Relaxed structures: P4/mmm NbIr(110) on Fm-3m Ir2P(100)

1 cell of NbIr(110) on 1 of Ir2P(100), with [1-10] along [011]; the film is strained by +1.4% and −3.1% in the plane and +1.5% along its normal. The learned potential PET-MAD placed the film on the substrate, for up to three pairs of terminations. DFT then relaxed up to 6 Å on each side of the interface, with the rest of the substrate held and the rest of the film rigid, and the same atoms of each slab alone.

The interface (16 Ir, 6 Nb and 5 P atoms), relaxed in r2SCAN+rVV10:
27
Lattice="3.911 0 0 0 3.911 0 0 0 38.4" pbc="T T F"
P 1.956 1.954 6.926
Ir 0.002 1.954 8.173
Ir 1.958 3.909 8.172
P 0.002 0 9.555
Ir 0.002 1.955 10.938
Ir 1.958 3.91 10.938
P 1.956 1.956 12.308
Ir 1.956 0 13.691
Ir 0 1.956 13.691
P 3.91 0 15.055
Ir 1.953 0 16.44
Ir 3.908 1.956 16.443
P 1.952 1.956 17.758
Ir 1.951 0 19.238
Ir 3.907 1.956 19.234
Nb 3.907 0 21.016
Ir 1.951 1.953 21.156
Ir 3.906 1.967 23.185
Nb 1.952 0.006 23.282
Nb 3.904 0.004 25.297
Ir 1.949 1.959 25.252
Nb 1.948 0.014 27.319
Ir 3.904 1.959 27.314
Ir 1.953 1.94 29.376
Nb 3.91 3.883 29.369
Ir 3.91 1.947 31.347
Nb 1.964 0.159 31.457

The strained slab of P4/mmm NbIr(110) alone (6 Ir and 6 Nb atoms), relaxed in r2SCAN+rVV10:
12
Lattice="3.911 0 0 0 3.911 0 0 0 24" pbc="T T F"
Nb 0.002 0.16 6.856
Ir 1.937 1.919 6.957
Nb 1.946 0.003 8.941
Ir 3.9 1.966 8.918
Nb 3.896 0.009 10.957
Ir 1.943 1.958 10.974
Nb 1.942 0.015 13.031
Ir 3.898 1.959 13.026
Ir 1.947 1.94 15.088
Nb 3.904 3.884 15.081
Ir 3.904 1.947 17.059
Nb 1.958 0.16 17.169
